Relaxed point defects in TiB2O5 (P21/c)

Each is one defect in a periodic cell, named by the atoms that it adds and removes. Nearby atoms may have rearranged, and its site needn't be the most stable one. Unless it was free, the lattice is the bulk crystal's, which may come from another functional.

O in place of one B atom (B31O81Ti16, charge +3), loosely relaxed in r2SCAN:
128
Lattice="8.519 -6.7753 0.0764 -8.519 -6.7753 -0.0764 0.0436 -6.7753 -8.7936" pbc="T T T"
O -3.269 -10.788 -8.56
O 0.958 -17.55 -8.506
O 0.984 -10.823 -8.519
O 5.255 -10.791 -8.533
O -2.783 -15.078 -8.306
O 1.518 -15.057 -8.285
O 5.789 -15.063 -8.215
B -6.486 -11.661 -8.233
B -2.183 -11.691 -8.167
O 1.5 -8.29 -8.22
B 2.054 -11.725 -8.11
B 6.348 -11.656 -8.131
Ti -0.077 -16.111 -7.451
O -7.058 -12.778 -7.455
O -2.826 -12.828 -7.489
O 1.406 -12.84 -7.374
O 5.713 -12.795 -7.441
Ti -4.121 -9.391 -7.386
B -2.256 -14.154 -7.34
B 2.024 -14.152 -7.272
O -5.439 -11.119 -7.298
Ti 0.066 -9.484 -7.297
Ti 4.273 -9.476 -7.301
O -1.218 -17.909 -7.204
O -0.834 -14.179 -7.248
O -5.079 -14.148 -7.228
O 3.437 -14.113 -7.172
B 6.287 -14.109 -7.242
O -1.227 -11.201 -7.167
O -0.816 -7.354 -7.192
B 2.019 -7.348 -7.249
O 3.035 -11.209 -7.133
O 1.31 -14.726 -6.056
O -2.93 -14.585 -6.078
O -3.367 -10.718 -6.072
O -2.932 -7.757 -6.08
Ti -4.145 -12.932 -5.957
O 5.183 -10.77 -5.988
O 0.922 -10.743 -5.991
O 1.323 -7.818 -6.012
Ti 0.007 -12.82 -5.87
Ti 4.385 -12.756 -5.92
O -7.686 -10.907 -5.907
B 2.348 -10.765 -5.885
B 6.609 -10.753 -5.873
B -1.942 -10.734 -5.939
O -6.397 -10.727 -5.809
O -1.354 -9.426 -5.777
Ti -0.001 -6.218 -5.843
O -1.315 -16.215 -5.747
O 2.945 -9.452 -5.705
O -5.137 -8.935 -5.309
B -1.975 -15.087 -5.066
B -1.996 -8.315 -5.069
B 2.093 -15.061 -4.957
O -1.455 -11.684 -4.961
B 2.289 -8.328 -5.019
O -5.723 -11.661 -4.946
O 2.85 -11.746 -4.933
O 7.077 -11.737 -4.911
O 3.407 -14.321 -4.68
O -0.92 -14.178 -4.676
O -0.912 -7.452 -4.64
O 3.347 -7.4 -4.629
O -3.311 -12.895 -4.208
O 0.971 -12.93 -4.21
O -3.317 -6.135 -4.192
O 0.96 -6.172 -4.113
O -7.084 -8.617 -3.863
O -2.78 -8.629 -3.891
B 2.05 -12.06 -3.765
B -2.233 -12.004 -3.779
O 1.509 -8.649 -3.838
O 5.75 -8.614 -3.809
B -2.226 -5.25 -3.784
B 1.934 -5.251 -3.642
O -2.884 -10.895 -3.076
O 1.41 -10.937 -3.058
O 5.663 -10.89 -3.011
O 1.316 -4.112 -3.029
Ti -0.05 -14.247 -2.9
B -6.568 -9.591 -2.884
B -2.289 -9.593 -2.917
B 1.988 -9.616 -2.88
Ti 0.039 -7.503 -2.88
Ti 4.289 -7.462 -2.89
O 2.978 -12.653 -2.789
O -1.267 -12.537 -2.799
O -5.158 -9.631 -2.774
O -0.867 -9.613 -2.782
O 3.41 -9.632 -2.752
B 6.243 -9.574 -2.835
Ti -4.151 -7.484 -2.827
O -1.259 -5.757 -2.79
O 7.659 -9.55 -2.705
O 2.985 -5.712 -2.744
O -3.009 -9.092 -1.694
O 0.875 -12.994 -1.627
O 1.299 -9.177 -1.632
O 5.551 -9.135 -1.587
B -6.223 -6.228 -1.589
O -3.36 -6.211 -1.642
O 0.887 -6.241 -1.601
O 5.142 -6.203 -1.588
O 1.275 -2.369 -1.583
B -1.959 -12.953 -1.547
Ti -4.28 -10.881 -1.518
Ti 0.042 -10.887 -1.518
Ti 4.277 -10.818 -1.466
B -1.924 -6.18 -1.546
B 2.304 -6.212 -1.489
O -1.361 -7.494 -1.359
O 2.907 -7.521 -1.376
Ti -0.016 -4.059 -1.447
O -5.609 -7.512 -1.336
O 7.156 -7.492 -1.274
B -6.282 -8.629 -0.673
B -2.058 -8.594 -0.701
B 2.266 -8.629 -0.651
O -1.446 -11.985 -0.595
B 6.524 -8.624 -0.603
O -5.754 -5.194 -0.649
O -1.465 -5.22 -0.567
O 2.786 -5.275 -0.502
O -5.221 -9.542 -0.267
O -0.972 -9.485 -0.29
O 3.357 -9.491 -0.222
O -0.94 -2.742 -0.241

O in place of one B atom (B31O81Ti16, charge -1), loosely relaxed in r2SCAN:
128
Lattice="8.519 -6.7753 0.0764 -8.519 -6.7753 -0.0764 0.0436 -6.7753 -8.7936" pbc="T T T"
O -3.174 -10.831 -8.665
O 0.987 -10.772 -8.551
O 1.024 -17.589 -8.516
O 5.241 -10.815 -8.522
O -2.761 -15.105 -8.271
O 5.767 -15.108 -8.181
O 1.546 -15.033 -8.233
B -6.372 -11.714 -8.202
B -2.14 -11.74 -8.19
O 1.504 -8.282 -8.245
B 2.039 -11.675 -8.132
B 6.332 -11.683 -8.098
O -7.062 -12.789 -7.455
O -2.811 -12.824 -7.527
O 1.343 -12.779 -7.462
O 5.711 -12.821 -7.418
O -5.216 -11.369 -7.37
Ti -4.25 -9.779 -7.403
Ti -0.043 -16.132 -7.304
B -2.288 -14.129 -7.295
B 1.992 -14.061 -7.256
Ti 4.274 -9.453 -7.275
Ti 0.025 -9.443 -7.333
B 2.018 -7.355 -7.251
O -1.255 -17.901 -7.189
O -5.095 -14.159 -7.218
O -0.845 -14.177 -7.193
B 6.274 -14.154 -7.225
O -1.209 -11.195 -7.165
O -0.809 -7.376 -7.184
O 3.392 -13.973 -7.105
O 3 -11.169 -7.143
O 1.618 -16.923 -6.377
O -2.976 -14.555 -6.057
O 1.291 -14.487 -6.002
O 5.147 -10.757 -5.981
O -3.314 -10.725 -6.033
O 0.904 -10.728 -5.998
O 1.326 -7.817 -6.007
O -2.905 -7.743 -6.032
Ti 4.325 -12.861 -5.87
Ti -4.361 -12.76 -5.889
Ti 0.025 -12.818 -5.865
B 2.324 -10.756 -5.893
B -1.896 -10.741 -5.924
B 6.566 -10.744 -5.863
O -1.322 -9.425 -5.758
Ti 0.08 -6.141 -5.819
O -1.399 -16.193 -5.732
O -7.877 -10.745 -5.702
O -5.76 -9.454 -5.746
O 2.925 -9.451 -5.7
B -2.032 -15.062 -5.067
B -1.976 -8.302 -5.057
B 2.202 -15.021 -4.987
O -5.634 -11.841 -4.994
B 2.282 -8.341 -4.999
O -1.429 -11.688 -4.941
O 2.81 -11.722 -4.928
O 7.054 -11.731 -4.906
O -0.936 -14.181 -4.658
O 3.368 -14.271 -4.62
O 3.353 -7.478 -4.558
O -0.885 -7.439 -4.627
O -3.282 -12.914 -4.164
O -3.306 -6.147 -4.155
O 0.934 -12.887 -4.149
O 0.997 -6.17 -4.106
O -7.073 -8.588 -3.886
O -2.749 -8.635 -3.875
B -2.23 -12.023 -3.765
O 1.477 -8.673 -3.838
O 5.741 -8.62 -3.794
B -2.225 -5.259 -3.778
B 2.106 -5.264 -3.756
B 2.032 -12.032 -3.746
O -2.871 -10.892 -3.079
O 1.421 -4.125 -3.055
O 1.397 -10.919 -3.006
O 5.661 -10.893 -3.014
Ti -4.234 -7.498 -2.963
Ti -0.031 -14.242 -2.913
B -6.533 -9.58 -2.95
B -2.264 -9.591 -2.896
B 1.985 -9.604 -2.852
Ti 0.046 -7.501 -2.888
Ti 4.302 -7.454 -2.889
O 2.988 -12.585 -2.779
O -1.263 -12.525 -2.77
O -5.114 -9.577 -2.841
O -0.848 -9.609 -2.764
O 3.399 -9.63 -2.755
B 6.236 -9.574 -2.825
O -1.246 -5.751 -2.787
O 7.659 -9.58 -2.709
O 3.03 -5.748 -2.702
O -2.97 -9.141 -1.662
O 0.883 -13.022 -1.625
O 1.296 -9.126 -1.614
O 5.538 -9.13 -1.589
B -6.217 -6.228 -1.608
O -3.354 -6.191 -1.65
O 0.912 -6.239 -1.61
O 1.299 -2.379 -1.619
B -1.948 -12.947 -1.519
Ti -4.242 -10.882 -1.517
Ti 4.278 -10.89 -1.486
B -1.93 -6.19 -1.544
B 2.331 -6.21 -1.481
O 5.155 -6.155 -1.538
Ti 0.035 -4.072 -1.494
Ti 0.057 -10.863 -1.432
O -5.607 -7.522 -1.394
O -1.364 -7.51 -1.365
O 2.94 -7.518 -1.307
O 7.14 -7.496 -1.27
B -6.268 -8.632 -0.699
B -2.02 -8.624 -0.664
O -5.738 -5.245 -0.678
O -1.43 -11.995 -0.554
B 2.271 -8.623 -0.613
B 6.487 -8.625 -0.571
O -1.384 -5.264 -0.566
O 2.785 -5.242 -0.507
O -5.201 -9.523 -0.287
O -0.917 -9.488 -0.253
O -0.937 -2.739 -0.262
O 3.312 -9.566 -0.237

O in place of one B atom (B31O81Ti16, charge -3), relaxed in r2SCAN:
128
Lattice="8.519 -6.7753 0.0764 -8.519 -6.7753 -0.0764 0.0436 -6.7753 -8.7936" pbc="T T T"
O -3.212 -10.87 -8.66
O 1.005 -17.576 -8.586
O 0.967 -10.752 -8.602
O 5.25 -10.818 -8.551
O -2.731 -15.117 -8.279
O 5.747 -15.087 -8.184
O 1.59 -15.003 -8.217
B -2.168 -11.753 -8.196
B -6.441 -11.731 -8.2
O 1.516 -8.333 -8.248
B 6.355 -11.677 -8.108
B 2.018 -11.629 -8.147
O -7.14 -12.846 -7.577
O -2.821 -12.847 -7.536
O 1.309 -12.732 -7.491
Ti -0.03 -16.101 -7.436
O 5.757 -12.807 -7.43
B -2.273 -14.131 -7.289
O -5.391 -11.373 -7.285
Ti -4.404 -9.812 -7.259
Ti -0.02 -9.443 -7.343
Ti 4.263 -9.431 -7.29
B 2.007 -7.358 -7.282
O -1.241 -17.866 -7.205
O -0.829 -14.151 -7.178
B 6.277 -14.157 -7.238
O -5.102 -14.145 -7.235
B 2.014 -13.982 -7.248
O -1.223 -11.213 -7.172
O 2.944 -11.068 -7.172
O -0.804 -7.441 -7.208
O 3.398 -13.722 -7.11
O 0.961 -16.929 -6.19
O -2.952 -14.578 -6.059
O 1.398 -14.402 -5.996
O -3.324 -10.855 -5.997
O 0.889 -10.69 -5.996
O 5.131 -10.72 -6.032
O 1.351 -7.784 -6.005
O -2.878 -7.681 -6.016
Ti 0.054 -12.838 -5.863
Ti -4.365 -12.738 -5.855
B -1.916 -10.789 -5.926
B 2.311 -10.713 -5.897
B 6.564 -10.737 -5.876
O -5.406 -9.196 -5.934
Ti 4.39 -12.833 -5.844
O -1.386 -9.444 -5.787
Ti 0.058 -6.185 -5.823
O -1.373 -16.231 -5.684
O 2.939 -9.423 -5.685
O -7.799 -11.251 -5.557
B -2.006 -15.098 -5.067
B 2.361 -15.047 -5.068
B -1.987 -8.309 -5.055
B 2.297 -8.319 -4.999
O -5.573 -11.808 -4.9
O 6.92 -11.789 -4.944
O -1.399 -11.701 -4.928
O 2.804 -11.684 -4.933
O -0.903 -14.205 -4.651
O 3.382 -14.152 -4.551
O -0.885 -7.482 -4.583
O 3.363 -7.458 -4.543
O -3.248 -12.935 -4.152
O 0.962 -12.895 -4.119
O -3.303 -6.165 -4.07
O -6.995 -8.675 -3.993
O 1.041 -6.244 -4.043
O -2.787 -8.675 -3.916
O 1.486 -8.687 -3.857
B -2.205 -12.041 -3.755
O 5.748 -8.621 -3.79
B -2.246 -5.248 -3.757
B 2.052 -12.012 -3.738
B 2.111 -5.292 -3.714
O -2.852 -10.911 -3.059
O 1.402 -10.9 -3
O 5.637 -10.884 -3.002
B -6.521 -9.603 -2.99
O 1.419 -4.157 -3.006
Ti 0.037 -14.271 -2.932
B -2.275 -9.59 -2.924
Ti -4.214 -7.474 -2.949
Ti 0.085 -7.516 -2.882
Ti 4.32 -7.473 -2.867
O -1.232 -12.535 -2.764
O 3.009 -12.524 -2.751
O -5.112 -9.615 -2.845
O -0.857 -9.6 -2.816
B 1.999 -9.584 -2.849
B 6.227 -9.578 -2.819
O -1.227 -5.706 -2.779
O 3.404 -9.592 -2.746
O 7.652 -9.597 -2.721
O 3.054 -5.754 -2.663
O -2.994 -9.108 -1.699
O 1.282 -2.328 -1.676
O 0.897 -13.023 -1.631
O 1.294 -9.079 -1.624
O 5.532 -9.117 -1.586
O 0.926 -6.252 -1.57
B -6.206 -6.206 -1.601
O -3.342 -6.185 -1.614
B -1.921 -12.974 -1.52
Ti -4.25 -10.887 -1.527
Ti 0.027 -10.871 -1.477
B -1.921 -6.18 -1.545
O 5.183 -6.187 -1.537
Ti 0.009 -4.089 -1.517
Ti 4.271 -10.888 -1.416
O -5.604 -7.508 -1.406
O -1.36 -7.504 -1.384
B 2.343 -6.212 -1.449
O 2.97 -7.51 -1.275
O 7.167 -7.515 -1.276
B -6.271 -8.629 -0.731
B -2.032 -8.625 -0.71
O -1.409 -12.018 -0.556
B 2.296 -8.617 -0.602
B 6.468 -8.619 -0.562
O -5.739 -5.251 -0.647
O -1.377 -5.272 -0.557
O 2.792 -5.229 -0.49
O -0.968 -9.531 -0.357
O -5.193 -9.516 -0.336
O -0.967 -2.752 -0.266
O 3.298 -9.573 -0.214

O in place of one B atom (B31O81Ti16, charge +2, atomic moments summing to 0.9 μB), loosely relaxed in r2SCAN:
128
Lattice="8.519 -6.7753 0.0764 -8.519 -6.7753 -0.0764 0.0436 -6.7753 -8.7936" pbc="T T T"
O -3.214 -10.797 -8.615
O 1.007 -17.537 -8.468
O 0.986 -10.82 -8.525
O 5.257 -10.792 -8.533
O -2.775 -15.078 -8.307
O 1.529 -15.048 -8.284
O 5.777 -15.095 -8.194
B -6.4 -11.657 -8.195
B -2.16 -11.701 -8.181
O 1.496 -8.296 -8.22
B 2.053 -11.721 -8.108
B 6.345 -11.665 -8.135
O -7.042 -12.782 -7.463
O -2.824 -12.824 -7.503
O 5.707 -12.81 -7.467
Ti -0.058 -16.147 -7.425
O 1.396 -12.833 -7.368
Ti -4.171 -9.538 -7.418
B -2.261 -14.151 -7.332
B 2.024 -14.144 -7.269
O -5.329 -11.202 -7.305
Ti 0.063 -9.475 -7.301
Ti 4.278 -9.464 -7.301
B 2.017 -7.345 -7.259
O -1.225 -17.928 -7.202
O -0.837 -14.17 -7.23
O -5.082 -14.147 -7.244
O 3.429 -14.084 -7.152
B 6.279 -14.128 -7.242
O -1.216 -11.205 -7.168
O -0.817 -7.355 -7.194
O 3.03 -11.196 -7.137
O 1.313 -14.736 -6.056
O -2.954 -14.574 -6.088
O -3.347 -10.749 -6.068
O -2.917 -7.725 -6.058
Ti -4.203 -12.839 -6.011
O 5.169 -10.771 -5.996
O 0.927 -10.715 -5.997
O 1.319 -7.816 -6.019
Ti -0.004 -12.823 -5.876
Ti 4.389 -12.772 -5.939
O -7.787 -10.916 -5.896
B 2.35 -10.755 -5.888
B 6.592 -10.76 -5.877
B -1.922 -10.741 -5.937
Ti 0.02 -6.199 -5.851
O -1.345 -16.215 -5.759
O -1.361 -9.422 -5.781
O 2.952 -9.442 -5.701
O -6.509 -10.638 -5.65
O -5.125 -8.926 -5.31
B -2.003 -15.081 -5.083
B -1.99 -8.302 -5.066
B 2.104 -15.07 -4.956
O -1.435 -11.681 -4.955
B 2.288 -8.316 -5.025
O 2.845 -11.746 -4.941
O 7.05 -11.747 -4.916
O -5.781 -11.638 -4.934
O 3.421 -14.316 -4.682
O -0.93 -14.188 -4.689
O -0.897 -7.456 -4.635
O 3.327 -7.369 -4.645
O -3.325 -12.87 -4.235
O 0.961 -12.934 -4.214
O -3.326 -6.135 -4.166
O 0.954 -6.169 -4.099
O -7.077 -8.607 -3.856
O -2.765 -8.626 -3.88
B 2.046 -12.068 -3.776
B -2.241 -12.007 -3.79
O 1.512 -8.649 -3.841
O 5.733 -8.609 -3.819
B -2.232 -5.253 -3.781
B 1.941 -5.244 -3.637
O -2.881 -10.895 -3.08
O 1.416 -10.942 -3.059
O 5.671 -10.885 -3.004
O 1.314 -4.11 -3.004
Ti -0.072 -14.25 -2.902
B -6.567 -9.585 -2.88
B -2.276 -9.6 -2.91
B 1.994 -9.62 -2.885
Ti 0.047 -7.502 -2.886
Ti 4.278 -7.443 -2.921
O 2.967 -12.675 -2.805
O -1.286 -12.561 -2.811
O -5.155 -9.627 -2.771
O -0.857 -9.627 -2.769
O 3.412 -9.634 -2.768
B 6.237 -9.558 -2.836
Ti -4.15 -7.475 -2.832
O -1.257 -5.758 -2.79
O 7.656 -9.531 -2.714
O 2.984 -5.71 -2.731
O -2.992 -9.105 -1.686
O 0.868 -12.991 -1.63
O 1.306 -9.182 -1.632
O 5.542 -9.116 -1.597
B -6.228 -6.225 -1.597
O -3.347 -6.217 -1.634
O 0.891 -6.246 -1.6
O 5.138 -6.191 -1.595
O 1.275 -2.36 -1.581
B -1.963 -12.953 -1.55
Ti -4.276 -10.881 -1.514
Ti 0.077 -10.89 -1.486
Ti 4.278 -10.822 -1.47
B -1.909 -6.192 -1.545
B 2.307 -6.216 -1.484
O -1.351 -7.51 -1.366
O 2.914 -7.524 -1.378
Ti -0.01 -4.055 -1.439
O -5.61 -7.507 -1.331
O 7.148 -7.487 -1.255
B -6.281 -8.625 -0.673
B -2.039 -8.606 -0.69
B 2.269 -8.627 -0.652
O -5.752 -5.187 -0.683
O -1.443 -11.977 -0.604
B 6.503 -8.623 -0.59
O -1.427 -5.252 -0.561
O 2.788 -5.281 -0.494
O -5.218 -9.536 -0.27
O -0.95 -9.494 -0.272
O 3.347 -9.51 -0.236
O -0.943 -2.742 -0.249

O in place of one B atom (B31O81Ti16, charge -2, atomic moments summing to 0.9 μB), relaxed in r2SCAN:
128
Lattice="8.519 -6.7753 0.0764 -8.519 -6.7753 -0.0764 0.0436 -6.7753 -8.7936" pbc="T T T"
O -3.21 -10.862 -8.66
O 0.997 -17.576 -8.554
O 0.974 -10.749 -8.591
O 5.248 -10.818 -8.542
O -2.741 -15.12 -8.281
O 1.506 -8.31 -8.259
O 5.748 -15.084 -8.195
O 1.563 -15.026 -8.2
B -6.438 -11.721 -8.183
B -2.167 -11.747 -8.202
B 6.35 -11.681 -8.112
B 2.021 -11.64 -8.149
Ti -0.119 -16.065 -7.475
O -7.134 -12.834 -7.51
O -2.826 -12.843 -7.547
O 1.306 -12.742 -7.502
O 5.759 -12.805 -7.416
B -2.285 -14.125 -7.3
O -5.387 -11.361 -7.276
Ti -4.397 -9.79 -7.254
Ti -0.015 -9.463 -7.345
Ti 4.264 -9.445 -7.287
B 2.006 -7.367 -7.275
O -1.232 -17.867 -7.212
O -5.107 -14.152 -7.229
O -0.835 -14.162 -7.207
B 6.261 -14.162 -7.239
B 2.004 -13.993 -7.247
O -1.222 -11.217 -7.174
O 2.958 -11.097 -7.165
O -0.813 -7.437 -7.194
O 3.393 -13.753 -7.126
O 0.967 -16.877 -6.129
O -2.95 -14.564 -6.063
O 1.399 -14.387 -5.982
O -3.328 -10.854 -5.999
O 0.893 -10.715 -5.992
O 5.154 -10.734 -6.009
O 1.335 -7.826 -6.009
O -2.9 -7.709 -6.029
Ti 0.07 -12.823 -5.854
Ti 4.367 -12.831 -5.858
Ti -4.369 -12.739 -5.865
B -1.919 -10.794 -5.929
B 2.316 -10.729 -5.894
B 6.58 -10.737 -5.881
O -5.418 -9.199 -5.92
O -1.383 -9.451 -5.787
Ti 0.043 -6.253 -5.828
O -1.361 -16.208 -5.735
O 2.939 -9.436 -5.684
O -7.761 -11.167 -5.537
B -2.001 -15.075 -5.075
B 2.361 -15.038 -5.057
B -2.002 -8.323 -5.067
B 2.299 -8.332 -4.995
O -5.607 -11.809 -4.915
O -1.403 -11.705 -4.932
O 2.81 -11.693 -4.93
O 7.016 -11.748 -4.926
O -0.895 -14.2 -4.66
O 3.391 -14.144 -4.552
O -0.896 -7.482 -4.609
O 3.359 -7.462 -4.555
O -3.263 -12.929 -4.159
O 0.963 -12.89 -4.111
O 1.019 -6.236 -4.077
O -3.271 -6.145 -4.11
O -6.987 -8.667 -3.98
O -2.782 -8.669 -3.909
B -2.21 -12.042 -3.76
O 1.486 -8.679 -3.844
O 5.757 -8.624 -3.807
B -2.217 -5.239 -3.762
B 2.059 -12.014 -3.732
B 2.105 -5.3 -3.714
O -2.852 -10.911 -3.063
O 1.409 -10.899 -3.001
O 5.658 -10.882 -3.004
B -6.518 -9.605 -2.981
Ti -4.204 -7.455 -2.958
O 1.418 -4.163 -2.999
Ti 0.03 -14.27 -2.931
B -2.272 -9.595 -2.922
Ti 0.076 -7.522 -2.872
Ti 4.316 -7.478 -2.871
O -1.237 -12.541 -2.77
O -5.11 -9.628 -2.836
O -0.853 -9.604 -2.807
B 2.002 -9.583 -2.843
B 6.236 -9.572 -2.827
O -1.217 -5.719 -2.781
O 3.017 -12.519 -2.744
O 3.408 -9.588 -2.742
O 7.663 -9.582 -2.727
O 3.042 -5.779 -2.675
O -2.997 -9.117 -1.698
O 1.285 -2.332 -1.669
O 0.896 -13.006 -1.624
O 1.293 -9.098 -1.612
O 5.537 -9.112 -1.596
O 0.923 -6.277 -1.584
B -6.202 -6.203 -1.593
O -3.34 -6.176 -1.628
B -1.926 -12.972 -1.526
Ti -4.251 -10.888 -1.53
Ti 0.054 -10.895 -1.48
B -1.919 -6.175 -1.548
B 2.34 -6.227 -1.453
O 5.177 -6.188 -1.543
Ti 0.009 -4.076 -1.514
Ti 4.278 -10.882 -1.412
O -5.602 -7.508 -1.413
O -1.37 -7.504 -1.383
O 2.964 -7.52 -1.259
O 7.171 -7.51 -1.273
B -6.269 -8.622 -0.729
B -2.053 -8.616 -0.717
O -1.415 -12.012 -0.562
B 2.288 -8.628 -0.588
B 6.471 -8.615 -0.568
O -5.745 -5.253 -0.632
O -1.376 -5.266 -0.563
O 2.783 -5.227 -0.505
O -0.969 -9.521 -0.359
O -5.197 -9.514 -0.32
O -0.964 -2.751 -0.266
O 3.296 -9.575 -0.203

Ti in place of one O atom (B32O79Ti17, charge +2, atomic moments summing to 1.8 μB), relaxed in r2SCAN:
128
Lattice="8.519 -6.7753 0.0764 -8.519 -6.7753 -0.0764 0.0436 -6.7753 -8.7936" pbc="T T T"
O -3.29 -10.796 -8.569
O 1.009 -17.578 -8.511
O 0.973 -10.849 -8.526
O 5.265 -10.783 -8.428
O -2.732 -15.09 -8.275
O 1.511 -15.052 -8.28
O 1.46 -8.331 -8.274
O 5.767 -15.039 -8.224
B -6.473 -11.743 -8.173
B -2.207 -11.681 -8.186
B 2.05 -11.727 -8.105
B 6.337 -11.697 -8.071
O -7.149 -12.86 -7.523
O -2.832 -12.833 -7.534
O 1.443 -12.852 -7.363
O 5.659 -12.807 -7.387
Ti -4.188 -9.391 -7.418
Ti 0.032 -16.219 -7.317
O -5.146 -14.21 -7.299
B 2.025 -14.182 -7.254
B -2.222 -14.14 -7.322
Ti 0.051 -9.483 -7.312
B 1.938 -7.406 -7.289
O -1.218 -17.973 -7.162
O -0.81 -14.14 -7.186
B 6.254 -14.119 -7.223
O -1.262 -11.178 -7.176
Ti 4.294 -9.463 -7.235
O -0.854 -7.338 -7.181
O 3.438 -14.195 -7.129
O -5.525 -11.282 -7.092
O 3.028 -11.197 -7.128
O -2.935 -14.563 -6.07
Ti -4.25 -12.977 -6.125
O -2.949 -7.801 -6.055
O 1.351 -14.706 -6.024
O -7.632 -10.77 -6.043
O -3.332 -10.728 -5.956
O 0.914 -10.75 -6.009
O 1.266 -7.862 -6.049
Ti 0.069 -12.875 -5.862
B -6.267 -10.791 -5.929
B 2.334 -10.751 -5.884
B -1.87 -10.748 -5.921
O 5.172 -10.73 -5.946
Ti -0.015 -6.076 -5.912
Ti 4.29 -12.851 -5.836
B 6.591 -10.739 -5.844
O -1.336 -16.205 -5.744
O -1.321 -9.431 -5.75
O 2.925 -9.44 -5.694
O -5.543 -9.586 -5.537
B -1.982 -15.074 -5.065
B -1.99 -8.318 -5.066
O -1.37 -11.698 -4.952
B 2.248 -8.308 -5.043
B 2.258 -15.092 -4.949
O 2.83 -11.704 -4.909
O 7.079 -11.7 -4.88
O -0.911 -14.186 -4.659
O 3.305 -7.366 -4.676
O 3.339 -14.202 -4.595
O -0.941 -7.422 -4.622
O -3.385 -12.729 -4.261
Ti -4.441 -10.851 -4.309
O 1.014 -6.102 -4.27
O 0.981 -12.919 -4.153
O -3.293 -6.117 -4.173
O -2.825 -8.69 -3.914
O -7.054 -8.588 -3.857
B -2.147 -12.042 -3.802
O 1.484 -8.602 -3.841
O 5.731 -8.561 -3.797
B -2.212 -5.21 -3.767
B 1.907 -5.156 -3.768
B 2.037 -12.008 -3.731
O -2.828 -10.889 -3.092
O 1.378 -10.884 -3.057
O 1.249 -4.09 -3.085
O 5.658 -10.858 -3.017
Ti -0.022 -14.241 -2.9
O -5.169 -9.705 -2.875
B -6.632 -9.594 -2.921
B 1.974 -9.572 -2.882
B -2.251 -9.541 -2.874
Ti 0.006 -7.487 -2.93
Ti 4.227 -7.468 -2.919
Ti -4.232 -7.363 -2.939
O -1.279 -12.568 -2.794
O -0.849 -9.555 -2.787
O 3.397 -9.568 -2.774
B 6.23 -9.538 -2.822
O -1.248 -5.731 -2.78
O 2.99 -5.623 -2.843
O 2.999 -12.495 -2.714
O 7.648 -9.516 -2.706
O -2.96 -9.14 -1.652
O -3.36 -6.182 -1.656
O 0.894 -6.177 -1.664
O 0.878 -12.945 -1.6
O 1.287 -9.143 -1.63
O 5.54 -9.123 -1.58
O 5.125 -6.21 -1.608
O 1.297 -2.416 -1.592
B -1.977 -12.971 -1.535
B -6.221 -6.188 -1.549
B -1.931 -6.181 -1.541
B 2.288 -6.163 -1.523
Ti -0.032 -4.075 -1.45
Ti 0.054 -10.853 -1.446
Ti 4.265 -10.824 -1.447
O -5.638 -7.522 -1.425
O -1.347 -7.494 -1.361
O 2.882 -7.481 -1.426
Ti -4.239 -10.885 -1.339
O 7.164 -7.488 -1.26
B -6.274 -8.645 -0.702
B -1.999 -8.62 -0.66
B 2.244 -8.614 -0.658
O -1.492 -11.989 -0.577
B 6.509 -8.611 -0.589
O -1.46 -5.223 -0.565
O -5.712 -5.269 -0.545
O 2.793 -5.287 -0.496
O -5.197 -9.52 -0.269
O -0.919 -9.513 -0.243
O 3.312 -9.505 -0.241
O -0.95 -2.744 -0.245
